Relaxed structures: amorphous C65N20Si15 at 2.820 g/cm³

A learned potential made each cell by melting and quenching, and DFT then relaxed it at 0 K.

A cell of the glass, at a fixed density (C65N20Si15), relaxed in r2SCAN+rVV10:
100
Lattice="9.5564 0 0 0 9.5564 0 0 0 9.5564" pbc="T T T"
C 7.985 6.951 0.016
N 2.395 8.132 0.136
C 7.396 8.244 0.162
N 5.018 6 0.322
C 9.173 0.488 0.481
N 4.923 3.179 0.545
Si 4.057 4.646 0.611
C 2.436 1.964 0.911
C 1.112 2.401 0.854
C 8.273 4.741 0.939
C 4.74 8.915 0.903
C 6.404 1.392 1.004
C 7.597 5.943 0.98
C 6.266 8.319 1.159
C 5.411 2.199 1.322
N 0.268 9.35 1.271
Si 1.481 8.274 1.6
Si 1.369 5.076 1.722
Si 6.022 6.582 1.75
C 0.42 3.2 1.938
C 8.488 3.692 1.928
N 0.849 6.742 1.992
C 7.049 0.839 2.125
C 3.098 2.143 2.149
N 3.116 4.961 2.054
C 7.04 9.02 2.238
C 4.57 1.979 2.504
Si 4.116 8.699 2.62
C 7.486 3.164 2.687
C 7.685 1.733 2.95
N 4.749 7.079 2.912
N 2.435 8.662 2.961
C 2.298 2.355 3.218
C 0.891 2.508 3.165
C 4.758 0.691 3.291
Si 3.716 5.861 3.344
C 7.778 8.511 3.314
C 4.954 3.088 3.398
C 6.199 3.686 3.358
N 7.155 6.225 3.568
Si 0.258 6.538 3.576
C 8.1 7.168 3.586
N 0.881 4.986 3.762
C 8.559 1.192 3.878
C 0.289 1.71 4.113
C 8.329 9.41 4.235
C 5.253 0.51 4.476
C 2.895 2.384 4.499
C 4.132 3.025 4.552
C 6.47 4.321 4.609
C 7.282 5.446 4.659
Si 2.005 8.735 4.654
N 3.357 5.792 4.968
N 1.011 7.244 5
C 1.131 0.913 5.099
Si 1.7 5.206 5.208
N 5.746 0.147 5.491
C 2.31 1.709 5.541
C 8.668 9.102 5.624
C 4.796 3.016 5.746
N 3.276 8.571 5.666
C 5.994 3.764 5.774
C 8.04 5.757 5.827
C 0.213 0.354 6.077
Si 3.749 7.094 6.15
Si 9.172 7.281 6.074
N 1.399 4.414 6.596
C 2.993 1.66 6.777
C 4.286 2.218 6.755
C 7.772 8.959 6.812
C 6.796 3.891 6.915
C 7.893 4.834 6.878
N 5.269 7.333 7.042
Si 5.968 8.929 6.965
C 0.09 0.63 7.392
N 3.018 6.407 7.665
N 0.186 7.185 7.741
C 8.465 9.539 7.839
C 5.173 2.129 7.899
C 6.467 2.916 7.86
Si 2.238 4.702 7.973
C 2.356 1.389 8.066
C 8.48 5.13 8.139
C 0.989 1.309 8.243
C 5.524 0.673 8.383
C 8.746 6.495 8.485
Si 4.511 6.944 8.548
C 7.407 2.291 8.651
N 3.551 3.936 8.654
Si 1.655 6.953 8.675
C 4.218 2.709 8.957
C 8.647 2.778 9.01
C 6.834 1.027 9.208
C 8.596 4.246 9.185
C 7.947 9.531 9.226
C 4.313 0.286 9.302
C 3.246 1.525 9.27
C 0.208 1.849 9.432
N 1.547 5.398 9.446
C 3.816 8.427 9.362

A cell of the glass, at a fixed density (C65N20Si15), relaxed in r2SCAN+rVV10:
100
Lattice="9.5564 0 0 0 9.5564 0 0 0 9.5564" pbc="T T T"
C 2.825 0.06 0.01
C 2.078 4.187 0.123
C 9.137 4.479 0.051
N 9.013 0.474 0.224
N 2.454 6.789 0.224
Si 6.755 7.041 0.232
C 4.881 2.668 0.26
C 6.51 4.337 0.519
C 5.273 3.968 0.864
Si 3.989 6.501 0.981
C 4.536 1.322 1.112
N 6.879 1.668 1.146
C 8.661 5.246 1.054
N 7.382 8.264 1.13
C 7.195 5.455 1.175
N 2.237 9.521 1.234
N 0.22 7.822 1.275
C 2.292 3.752 1.509
Si 8.564 1.375 1.633
Si 2.012 7.798 1.585
C 5.841 1.058 1.725
C 4.542 4.805 1.848
N 0.266 2.426 1.867
C 1.477 2.748 2.146
Si 0.124 6.26 2.112
N 3.787 7.717 2.109
C 3.45 3.943 2.268
Si 8.481 8.361 2.374
Si 3.266 0.628 2.488
C 6.72 5.638 2.608
N 1.678 6.417 2.638
C 5.93 0.356 2.873
N 8.381 0.38 3.045
C 5.573 4.955 2.964
C 2.439 2.117 3.175
C 3.633 3.017 3.326
C 8.686 6.967 3.527
C 4.748 0.07 3.62
C 7.095 0.186 3.635
C 7.552 6.092 3.641
Si 3.768 8.068 3.75
N 2.23 8.961 3.808
C 5.655 4.138 4.135
C 4.811 2.958 4.213
Si 1.683 6.516 4.32
C 1.869 1.744 4.448
N 1.369 4.846 4.487
N 3.427 6.661 4.645
C 1.841 0.295 4.896
C 7.588 5.453 4.852
C 9.439 7.118 4.903
C 6.75 9.363 4.914
C 5.195 0.396 5.017
C 6.826 4.298 4.973
C 5.37 1.953 5.13
C 2.17 4.108 5.103
C 1.856 2.73 5.32
C 9.178 8.525 5.378
C 0.455 0.055 5.516
C 7.409 3.305 5.793
C 8.586 6.009 5.829
C 6.515 2.196 5.937
C 7.778 8.848 5.928
C 2.9 0.428 6
C 4.192 9.458 6.027
Si 3.987 5.998 6.08
N 3.097 4.469 6.163
C 9.303 1.083 6.292
C 8.781 3.592 6.37
C 9.283 4.869 6.613
N 5.604 6.627 6.623
C 8.087 0.605 6.668
C 1.652 2.605 6.738
Si 7.304 7.139 6.769
C 0.116 2.451 6.895
C 2.516 1.338 7.141
C 6.918 1.355 7.084
C 2.248 4.014 7.277
N 3.204 6.865 7.319
N 4.688 9.169 7.324
C 0.993 4.984 7.613
Si 4.678 7.524 7.822
C 3.737 1.747 7.877
C 4.759 0.743 8.161
C 6.164 1.247 8.247
Si 1.788 6.784 8.212
N 0.73 8.166 8.174
Si 1.539 0.131 8.264
C 9.316 2.397 8.357
N 7.731 7.333 8.417
C 2.919 3.811 8.612
C 3.924 2.864 8.68
C 0.139 1.202 8.863
C 8.432 3.423 8.94
C 0.882 4.539 9.057
C 7.14 3.374 9.246
C 6.364 2.146 9.404
N 5.137 6.974 9.359
Si 8.881 8.317 9.364
C 4.133 0.469 9.525

A cell of the glass, at a fixed density (C65N20Si15), relaxed in r2SCAN+rVV10:
100
Lattice="9.5564 0 0 0 9.5564 0 0 0 9.5564" pbc="T T T"
C 9.332 5.329 0.034
C 2.374 8.788 0.005
Si 7.199 0.528 0.144
Si 6.199 7.566 0.199
C 0.282 8.113 0.266
C 3.697 8.495 0.515
C 2.036 0.445 0.613
C 0.765 0.944 0.662
Si 4.326 5.116 0.682
C 8.107 3.38 0.909
N 4.903 3.6 0.879
C 8.763 6.109 1.001
C 7.431 2.031 1.068
N 5.563 6.294 1.131
N 9.111 7.444 1.14
N 6.968 8.799 1.189
C 2.998 0.747 1.604
N 2.905 5.424 1.624
C 0.418 1.823 1.67
C 3.867 9.232 1.78
C 8.625 2.194 1.917
Si 5.853 2.764 1.873
C 7.809 5.647 1.938
C 7.669 4.308 1.963
C 2.163 6.054 2.326
Si 8.144 8.338 2.433
C 2.717 1.83 2.463
C 1.414 2.312 2.54
Si 6.181 6.367 2.776
N 4.98 1.832 2.994
N 1.313 6.616 3.01
C 7.135 3.528 3.093
C 3.703 2.289 3.304
C 8.231 2.553 3.311
N 9.371 9.028 3.437
N 4.536 7.062 3.548
N 7.101 7.65 3.529
C 1.095 3.183 3.611
Si 4.112 8.696 3.553
C 9.334 3.304 3.96
N 5.852 5.147 3.951
Si 1.097 7.986 3.967
N 7.646 1.448 4.103
N 2.578 8.786 4.301
Si 5.927 1.48 4.365
C 3.4 3.197 4.352
C 6.66 4.114 4.41
C 2.091 3.721 4.487
N 5.287 9.477 4.65
Si 8.776 0.39 4.861
Si 4.852 6.13 4.905
C 9.01 4.15 4.984
Si 6.498 8.3 4.991
N 5.64 3.027 5.155
C 4.408 3.596 5.236
C 7.727 4.399 5.406
C 1.748 4.644 5.527
N 0.548 1.071 5.631
C 0.412 4.912 5.684
N 0.848 7.751 5.706
N 5.923 7.013 5.905
N 7.719 9.05 5.885
Si 2.349 8.545 5.99
C 4.182 4.819 6.065
C 2.757 5.019 6.546
C 9.219 5.831 6.507
C 0.935 1.774 6.639
C 9.445 7.155 6.564
C 7.9 5.094 6.789
C 2.851 0.486 6.881
C 2.354 1.766 6.99
C 3.415 7.462 7.044
Si 6.405 6.142 7.241
Si 8.177 8.256 7.348
C 4.027 0.148 7.5
C 4.991 4.886 7.464
C 0.042 2.3 7.638
C 3.164 2.742 7.567
C 2.923 6.209 7.615
C 4.521 2.463 7.749
C 5.479 3.515 7.736
C 6.802 3.179 7.757
C 2.736 4.105 7.826
C 4.139 8.29 7.805
C 4.916 1.124 7.891
C 8.482 1.456 7.871
C 7.164 1.825 7.877
C 7.855 4.119 7.894
C 6.23 0.842 8.275
N 7.127 7.249 8.329
C 8.731 0.116 8.386
C 1.413 4.223 8.434
C 3.802 5.174 8.394
C 0.342 3.356 8.474
C 1.778 6.544 8.544
C 1.004 5.464 8.914
C 1.502 7.776 9.121
C 8.75 4.014 9.217
C 4.609 8.099 9.165
C 9.493 9.528 9.537
